Relaxed structures: amorphous Ge47S48Te5

A learned potential made each cell by melting and quenching, and DFT then relaxed it at 0 K.

A cell of the glass, with its volume free (Ge47S48Te5), relaxed in r2SCAN+rVV10:
100
Lattice="13.412 0 0 0 13.412 0 0 0 13.412" pbc="T T T"
Ge 2.272 1.239 0.06
Ge 7.248 10.679 0.377
Ge 5.74 2.334 0.606
S 4.343 0.338 0.877
Ge 10.524 4.829 0.947
S 1.091 12.574 0.915
Ge 9.485 0.349 0.95
S 10.615 8.738 1.225
Ge 12.188 10.695 1.264
S 8.613 5.821 1.491
Ge 3.73 5.997 1.656
S 6.257 9.105 1.664
Ge 2.039 10.255 1.654
S 7.702 1.604 1.923
Ge 1.468 4.902 1.977
S 8.564 11.74 1.989
Ge 12.475 1.994 2.219
S 5.45 4.783 2.537
Ge 6.603 13.064 2.661
S 11.44 3.946 2.777
Te 1.472 2.492 3.11
S 3.686 7.809 3.055
S 0.401 6.501 3.163
S 0.201 10.177 3.303
Ge 7.54 9.131 3.549
Ge 10.092 9.514 3.5
Te 11.472 13.394 3.478
Ge 8.797 6.001 3.75
Ge 0.619 12.442 3.832
S 4.089 11.256 4.025
S 10.684 7.179 4.079
S 4.884 1.939 4.251
Ge 2.179 7.009 4.441
S 7.091 7.156 4.594
S 8.896 4.023 4.73
Ge 5.101 4.197 4.673
Ge 6.065 10.676 4.89
S 7.265 12.732 5.05
S 12.737 4.778 5.813
Te 2.87 4.893 5.815
Ge 5.825 0.882 5.956
S 1.81 8.6 5.974
Ge 7.155 4.17 6.149
Ge 3.223 10.903 6.191
Ge 11.791 6.846 6.292
Ge 12.307 9.665 6.41
S 9.967 10.426 6.421
Te 0.008 12.364 6.667
Ge 10.645 12.844 6.702
S 5.394 9.903 6.879
S 7.175 2.156 7.171
S 4.236 13.349 7.156
S 10.698 2.463 7.347
Ge 12.593 3.657 7.722
S 9.934 6.671 7.735
S 0.984 2.332 7.803
Ge 2.813 7.438 7.903
Ge 8.067 5.479 8.112
S 7.5 12.491 8.301
S 0.808 6.381 8.447
Ge 9.625 9.241 8.482
Ge 5.321 11.798 8.61
S 12.044 9.361 8.825
S 4.231 3.393 8.931
S 6.585 6.982 8.888
S 10.854 12.56 9.155
S 2.084 9.495 9.409
Ge 13.066 11.466 9.369
Ge 10.263 2.972 9.493
Ge 2.211 2.838 9.623
S 12.01 4.387 9.759
S 8.351 4.086 9.874
Ge 8.536 11.269 9.939
Ge 0.644 7.707 10.337
Ge 5.385 0.238 10.606
Te 2.616 0.455 10.717
Ge 10.466 0.814 10.716
S 6.491 9.899 10.797
Ge 5.374 4.022 10.923
Ge 7.182 7.756 10.927
Ge 3.995 9.188 10.891
S 2.791 6.435 11.095
S 9.363 7.806 11.439
S 12.604 0.967 11.547
Ge 1.865 4.434 11.505
S 6.523 1.883 11.749
Ge 8.859 12.819 12.026
S 10.669 11.236 12.235
Ge 0.993 11.45 12.238
S 3.448 10.854 12.461
S 3.623 3.615 12.649
S 6.247 6.569 12.551
Ge 5.303 12.215 12.737
Ge 4.123 7.403 12.914
Ge 9.349 9.555 12.94
S 10.105 3.111 12.956
Ge 12.257 2.409 13.215
S 11.982 6.108 13.204
Ge 0.163 4.538 13.275
S 0.462 9.414 13.394

A cell of the glass, with its volume free (Ge47S48Te5), relaxed in r2SCAN+rVV10:
100
Lattice="13.446 0 0 0 13.446 0 0 0 13.446" pbc="T T T"
Ge 5.8 9.761 0.029
Ge 3.32 12.708 0.201
S 0.441 4.204 0.411
Ge 13.223 0.956 0.491
Ge 6.095 1.888 0.452
S 8.595 11.496 0.525
S 3.653 2.128 0.75
Ge 2.467 5.215 0.845
S 12.037 12.371 0.772
Ge 7.282 6.464 0.862
S 1.813 7.323 1.141
Ge 11.004 2.024 1.317
Ge 9.353 9.527 1.252
Te 10.188 4.524 1.484
Ge 12.65 5.977 1.597
S 11.536 9.28 1.749
S 3.904 12.402 2.502
S 6.097 4.422 2.577
S 6.671 1.097 2.701
S 0.865 10.535 2.689
Ge 3.87 4.573 2.892
Te 0.558 1.056 3.112
S 8.56 8.96 3.237
S 10.222 1.093 3.318
S 0.53 4.941 3.448
Ge 6.037 7.707 3.367
Ge 12.138 10.97 3.398
Ge 1.436 7.25 3.452
Ge 1.939 12.3 3.53
Ge 10.682 7.782 3.605
Ge 6.339 12.373 3.598
S 3.727 6.592 3.899
Ge 6.937 2.909 4.113
Ge 9.555 3.168 4.498
Ge 11.889 0.029 4.639
S 5.235 9.612 4.557
Te 3.223 2.966 4.932
S 11.758 9.284 5.092
S 9.29 11.762 5.178
Ge 12.973 5.311 5.584
Ge 6.938 7.012 5.72
S 2.298 12.102 5.687
Ge 1.472 9.889 5.784
S 6.024 13.282 5.801
S 8.997 5.956 5.935
S 12.642 2.984 5.986
Ge 3.839 8.996 6.213
Ge 5.554 2.839 6.293
Ge 1.933 4.933 6.373
Ge 8.119 13.053 6.535
S 9.326 1.579 6.558
S 5.689 5.392 6.843
Ge 3.742 6.567 6.775
Ge 10.184 10.217 6.802
Ge 7.262 9.21 7.058
S 11.81 11.833 7.507
S 0.747 0.588 8.008
Ge 0.069 2.713 8.028
S 5.081 9.827 7.989
Ge 9.113 5.72 8.183
S 1.446 9.881 8.213
S 1.864 3.976 8.414
S 8.11 12.162 8.557
S 11.278 5.511 8.743
Ge 9.318 2.176 8.794
S 7.956 3.965 8.99
S 3.31 6.867 9.024
Ge 0.998 7.528 8.963
Ge 12.888 10.653 8.998
Ge 11.476 3.311 9.267
Te 7.894 7.735 9.362
S 11.735 8.871 9.629
S 3.786 12.772 9.573
Ge 1.847 0.25 9.912
Ge 4.704 8.601 9.994
Ge 8.534 0.23 10.291
Ge 5.714 0.081 10.766
S 5.245 2.43 10.808
S 10.615 12.655 10.882
Ge 2.774 10.089 11.01
S 1.542 2.035 11.225
S 1.355 8.126 11.248
Te 0.493 11.783 11.22
Ge 8.769 9.797 11.255
S 6.482 10.268 11.267
Ge 5.739 5.947 11.39
S 11.7 3.334 11.535
Ge 0.062 5.014 11.545
Ge 12.596 8.907 11.843
Ge 10.065 5.179 12.046
Ge 3.503 2.754 12.079
S 3.317 5.015 12.167
S 12.007 6.64 12.428
S 7.254 4.792 12.674
S 8.926 8.077 13.05
Ge 10.223 12.803 13.054
S 5.625 13.028 13.138
S 3.472 10.261 13.223
S 5.328 7.373 13.301
S 9.311 1.365 13.384

A cell of the glass, with its volume free (Ge47S48Te5), relaxed in r2SCAN+rVV10:
100
Lattice="13.4278 0 0 0 13.4278 0 0 0 13.4278" pbc="T T T"
Ge 11.114 11.704 0.056
Ge 9.735 9.314 0.194
S 7.376 1.915 0.277
S 11.931 4.063 0.335
Ge 2.256 11.335 0.269
Te 13.098 0.216 0.544
Ge 13.378 6.036 0.714
Te 0.93 9.056 0.933
Ge 4.216 6.597 0.958
S 4.467 10.32 0.982
Ge 8.64 5.192 1.095
S 8.05 10.559 1.336
Ge 0.953 2.714 1.578
S 9.494 7.304 1.607
S 3.11 1.68 1.796
Ge 5.232 4.518 1.797
Ge 10.469 3.878 2.01
Ge 3.244 8.69 2.019
Ge 5.339 12.223 2.328
S 1.364 5.066 2.391
Ge 11.684 7.129 2.48
Te 9.761 1.445 2.712
S 7.136 5.211 2.773
Ge 7.167 8.99 2.911
Ge 4.429 2.713 3.25
S 12.086 10.919 3.209
Ge 8.797 11.471 3.519
Te 2.847 12.206 3.544
S 0.272 2.065 3.981
S 6.46 11.06 4.052
S 5.935 1.334 4.172
Te 11.128 5.134 4.196
Ge 11.404 8.964 4.248
Ge 2.793 9.483 4.368
Ge 11.658 1.305 4.517
S 9.093 9.287 4.513
Ge 0.581 4.448 4.63
Ge 7.831 2.697 4.748
S 2.211 7.117 4.725
S 3.164 3.518 4.943
Ge 12.111 12.361 4.915
S 4.58 9.243 5.819
S 1.1 9.883 6.092
Ge 3.046 12.907 6.066
S 5.197 5.756 6.284
S 10.494 11.742 6.343
Ge 3.588 7.253 6.395
Ge 0.701 12.145 6.354
S 8.495 1.289 6.534
Ge 3.079 1.956 6.601
Ge 12.319 9.04 6.709
Ge 10.634 1.775 6.812
S 12.849 6.761 6.825
S 6.466 11.946 7.212
S 7.857 4.655 7.351
S 5.067 2.515 7.594
Ge 4.266 11.151 7.553
S 1.325 2.554 7.817
S 11.226 3.718 7.761
Ge 11.218 13.106 8.037
Ge 6.396 6.166 8.135
S 6.67 8.344 8.372
S 2.843 6.99 8.491
S 13.327 12.411 8.452
Ge 0.526 6.856 8.719
Ge 9.473 4.556 8.885
S 9.752 6.756 9.097
Ge 7.281 12.133 9.23
S 3.498 13.24 9.229
S 10.304 9.845 9.286
Ge 4.92 1.544 9.548
Ge 2.286 4.034 9.472
Ge 4.698 8.988 9.535
S 0.39 8.878 9.651
Ge 9.751 11.987 9.727
S 0.265 5.119 10.018
S 7.008 0.815 10.166
S 5.842 5.306 10.154
S 12.326 1.709 10.569
Ge 11.91 9.222 10.744
S 9.19 3.485 10.847
S 6.035 10.909 10.765
Ge 4.092 12.08 11.026
Ge 0.724 0.531 11.333
Ge 9.288 7 11.276
Ge 4.973 7.156 11.405
S 2.616 10.568 11.46
S 1.971 2.765 11.718
Ge 4.154 2.311 11.768
S 8.304 8.897 11.842
S 9.655 12.798 11.808
S 12.643 10.945 11.918
S 11.436 7.38 11.999
Ge 7.92 4.974 12.079
S 3.136 6.247 12.429
Ge 11.148 1.704 12.52
Ge 6.973 13.319 12.625
S 4.382 0.185 12.686
Ge 5.97 3.537 13.047
S 6.146 7.296 13.393

A cell of the glass, with its volume free (Ge47S48Te5), relaxed in r2SCAN+rVV10:
100
Lattice="13.5349 0 0 0 13.5349 0 0 0 13.5349" pbc="T T T"
Ge 0.931 0.07 0.118
S 10.401 10.247 0.234
S 7.593 2.31 0.388
S 4.302 3.659 0.524
S 4.69 9.753 0.639
S 12.634 1.19 0.806
Ge 10.514 4.686 0.909
Ge 12.323 9.407 0.99
Ge 5.783 7.896 1.082
Ge 10.089 12.258 1.265
S 12.691 4.764 1.454
S 7.848 12.155 1.58
S 7.89 8.308 1.716
S 0.19 11.008 1.678
Ge 2.416 6.009 2.006
Te 4.621 13.19 2.133
Ge 5.697 4.35 2.316
Ge 2.184 0.428 2.414
S 1.745 8.191 2.447
Ge 1.774 2.95 2.483
S 9.162 5.057 2.635
S 4.705 6.628 2.642
S 11.611 8.092 2.664
Ge 7.763 10.273 2.802
Ge 4.012 10.571 2.831
S 10.151 1.653 3.597
Ge 12.601 4.283 3.657
Ge 13.529 7.779 3.713
Ge 10.736 11.995 3.715
Ge 13.213 11.473 3.821
Ge 5.772 1.248 4.13
Ge 10.255 3.812 4.148
S 5.976 10.235 4.083
S 0.219 2.505 4.195
Te 3.888 3.297 4.183
S 9.477 10.214 4.277
S 1.379 12.844 4.271
S 0.169 5.871 4.813
Ge 7.106 6.493 4.826
Ge 10.105 0.223 5.37
Ge 3.102 9.057 5.581
Te 0.223 9.581 5.6
S 4.747 0.075 5.843
S 9.413 6.729 5.999
S 6.912 4.284 6.053
Ge 9.121 4.475 6.189
S 8.123 0.647 6.278
S 5.916 7.69 6.403
Ge 6.576 12.388 6.444
S 11.828 0.557 6.83
S 2.535 7.144 6.95
Ge 7.539 9.713 7.167
Ge 1.805 1.03 7.531
S 3.433 10.364 7.559
Ge 11.038 10.203 7.845
Ge 5.505 5.879 7.88
S 10.064 3.616 7.952
S 12.45 6.623 8.004
Ge 8.731 7.576 8.057
S 9.037 11.331 8.418
S 0.849 12.5 8.443
Ge 2.117 4.401 8.455
Ge 12.024 12.491 8.478
Ge 3.083 8.473 8.62
S 0.588 2.618 8.949
Ge 5.874 13.073 8.877
S 3.864 0.999 8.973
S 7.557 5.963 9.223
Ge 8.152 3.591 9.278
Ge 10.812 7.317 9.338
Ge 6.409 9.536 9.442
Ge 0.536 6.102 9.475
S 4.873 7.808 9.797
S 1.322 8.273 10.077
S 11.456 9.387 10.078
S 5.069 11.298 10.231
Te 4.08 4.14 10.373
Ge 1.805 11.585 10.475
Te 7.89 0.294 10.561
Ge 9.512 10.933 10.741
Ge 12.142 0.057 10.881
Ge 3.054 0.24 10.972
S 9.967 3.538 11.054
Ge 13.244 2.417 11.171
Ge 10.915 5.692 11.228
S 7.787 9.416 11.228
S 13.13 5.344 11.385
Ge 6.318 2.244 11.914
S 13.527 12.088 12.02
S 1.786 1.741 12.197
Ge 6.376 11.975 12.192
S 4.782 0.37 12.423
Ge 1.847 8.805 12.525
Ge 4.283 5.36 12.625
S 6.153 6.597 12.829
S 13.149 8.218 12.887
Ge 10.884 0.456 13.099
S 10.061 6.449 13.137
Ge 9.66 2.65 13.227
S 2.389 6.45 13.156

A cell of the glass, with its volume free (Ge47S48Te5), relaxed in r2SCAN+rVV10:
100
Lattice="13.6122 0 0 0 13.6122 0 0 0 13.6122" pbc="T T T"
Te 4.9 10.11 0.179
Ge 1.341 12.507 0.231
S 2.699 4.111 0.259
S 5.951 5.193 0.438
Ge 10.638 10.333 0.947
S 11.727 0.341 1.238
Ge 0.778 4.678 1.2
S 2.448 0.516 1.364
S 7.839 3.029 1.424
Ge 9.607 7.102 1.4
S 7.583 8.11 1.544
Ge 12.638 11.884 1.458
Ge 3.999 5.147 1.83
S 11.323 8.409 1.927
S 6.319 13.539 2.229
S 9.12 11.302 2.372
Ge 8.447 0.874 2.505
Ge 4.366 10.952 2.634
S 13.469 3.266 2.692
S 1.158 6.354 2.691
S 9.715 5.403 2.837
S 2.706 9.38 2.793
Ge 7.904 9.609 3.162
Ge 3.167 13.091 3.172
Ge 6.788 3.672 3.349
S 4.677 2.956 3.507
Ge 5.143 0.68 3.947
Ge 12.826 11.648 4.049
S 5.966 10.256 4.084
Ge 0.255 4.92 4.153
S 6.459 5.734 4.176
S 11.034 1.012 4.49
S 8.215 2.439 4.522
Ge 8.582 6.357 4.502
Ge 1.317 12.763 4.744
S 8.864 8.536 4.904
S 12.141 6.06 4.953
Te 13.206 9.252 5.022
Ge 2.278 9.385 4.994
S 0.978 1.287 5.242
S 8.963 11.987 5.538
Ge 11.12 12.655 5.61
S 1.619 4.511 5.858
S 2.966 7.527 5.97
Ge 11.184 2.194 6.348
Ge 11.115 4.651 6.304
Te 2.982 11.492 6.331
Ge 5.881 0.609 6.395
S 9.091 5.544 6.547
Ge 7.313 2.699 6.784
S 3.744 1.011 7.095
Ge 13.481 1.68 7.163
S 5.865 8.191 7.297
S 6.022 12.172 7.402
S 4.572 4.378 7.584
Ge 0.273 10.076 7.707
Ge 8.197 12.046 7.653
S 9.422 1.966 7.793
Ge 0.547 3.955 7.783
Ge 3.69 8.138 8.082
Ge 11.536 12.798 8.137
S 12.1 4.776 8.331
S 13.552 0.034 8.658
Ge 4.238 2.453 8.697
S 0.263 7.894 8.685
S 8.705 10.1 8.69
S 11.809 10.616 8.694
Ge 3.728 5.827 9.093
Ge 7.005 8.734 9.091
Ge 9.375 13.516 9.289
S 6.184 1.934 9.605
Ge 7.039 4.189 9.56
Ge 1.75 4.555 9.854
S 8.311 7.105 9.912
Ge 11.958 7.123 9.935
Ge 1.961 9.283 9.897
S 2.635 2.512 10.26
S 5.455 9.452 10.544
S 5.19 5.303 10.797
Ge 12.981 10.787 10.946
Te 4.2 13.106 11.249
Ge 9.219 1.547 11.329
Ge 8.584 11.898 11.337
Ge 0.208 5.951 11.359
Ge 6.089 11.42 11.629
S 8.127 3.555 11.697
S 11.682 9.002 11.718
S 11.384 12.319 11.66
S 11.283 2.337 11.836
Ge 8.022 7.646 12.125
Te 1.981 7.729 12.092
Ge 2.741 11.076 12.201
S 0.755 0.487 12.283
Ge 9.529 9.753 12.371
Ge 5.404 6.976 12.503
Ge 12.218 0.516 12.678
S 8.429 0.073 12.826
S 9.643 6.242 12.985
Ge 6.225 2.916 13.214
S 12.892 5.05 13.231

A cell of the glass, with its volume free (Ge47S48Te5), relaxed in r2SCAN+rVV10:
100
Lattice="13.5841 0 0 0 13.5841 0 0 0 13.5841" pbc="T T T"
Ge 5.731 10.923 0.193
Te 7.582 3.865 0.332
Ge 11.964 1.398 0.586
S 2.531 10.227 0.844
S 0.569 1.953 0.901
Ge 6.407 6.215 0.94
Ge 12.098 6.884 0.956
Ge 12.418 10.65 1.122
Ge 5.739 1.87 1.175
Ge 9.261 8.593 1.223
Ge 9.468 12.365 1.382
S 3.881 3.286 1.578
S 13.11 4.967 2.052
S 2.772 6.805 2.128
S 7.327 11.924 2.149
S 13.306 8.522 2.249
Te 10.138 1.143 2.427
S 5.776 8.819 2.385
S 10.42 7.252 2.7
Ge 2.125 8.985 2.822
Ge 7.767 9.778 2.769
S 10.774 11.133 2.827
Ge 2.166 13.433 3.248
S 6.463 1.437 3.314
Ge 1.391 5.448 3.292
Ge 7.471 5.719 3.378
Ge 3.001 3.588 3.549
Ge 11.823 8.813 4.172
S 0.084 12.507 4.234
S 12.594 2.444 4.289
Ge 7.118 3.3 4.354
Ge 4.626 8.474 4.384
S 3.713 12.133 4.462
S 2.401 1.735 4.816
S 5.741 6.383 4.813
Ge 11.642 0.367 4.871
Ge 10.777 3.99 4.961
Ge 8.348 9.203 5.104
S 9.005 2.406 5.33
Ge 4.317 4.671 5.325
S 0.869 8.246 5.429
Ge 0.855 5.875 5.751
Ge 8.967 6.762 5.792
S 6.22 9.594 5.824
S 11.286 7.111 6.04
Ge 0.513 2.645 6.155
Te 9.405 11.348 6.248
S 5.83 3.367 6.266
Ge 0.597 12.469 6.456
Ge 3.018 12.191 6.559
S 2.929 5.585 6.783
S 6.169 0.173 7.229
S 13.217 0.696 7.258
S 11.291 3.753 7.32
Ge 1.24 9.253 7.398
S 3.267 10.177 7.536
S 13.21 10.783 7.645
Ge 12.484 5.811 7.693
Ge 8.908 3.335 7.79
Ge 6.149 8.189 7.809
S 8.491 7.462 8.036
Ge 4.134 0.137 8.183
Ge 10.532 8.851 8.233
S 9.589 1.092 8.328
S 3.396 2.258 8.326
Ge 8.238 11.368 8.597
Ge 7.658 0.156 8.911
S 1.476 7.582 8.877
S 6.326 10.243 9.034
S 9.619 10.264 10.015
S 3.886 12.675 10.144
Ge 2.359 2.566 10.301
S 2.021 4.756 10.304
Te 5.919 5.58 10.3
S 9.403 4.044 10.435
Te 11.402 7.123 10.398
Ge 0.168 8.106 10.632
S 0.458 1.502 10.678
Ge 10.651 2.048 10.916
Ge 7.02 1.239 11.019
Ge 7.548 9.303 11.003
Ge 7.347 3.707 11.299
S 0.831 10.163 11.285
Ge 4.842 0.363 11.747
S 4.375 8.532 11.741
S 7.289 11.453 12.038
S 3.661 2.278 12.105
S 8.868 0.93 12.276
Ge 9.638 12.12 12.368
Ge 4.711 6.342 12.531
Ge 1.047 0.279 12.588
Ge 2.446 5.064 12.596
S 1.103 7.169 12.566
Ge 2.37 9.101 12.58
S 12.231 13.223 12.862
S 11.221 3.22 13.119
Ge 13.576 4.021 13.388
S 8.177 7.281 13.393
S 10.778 9.474 13.393
S 4.34 12.776 13.539
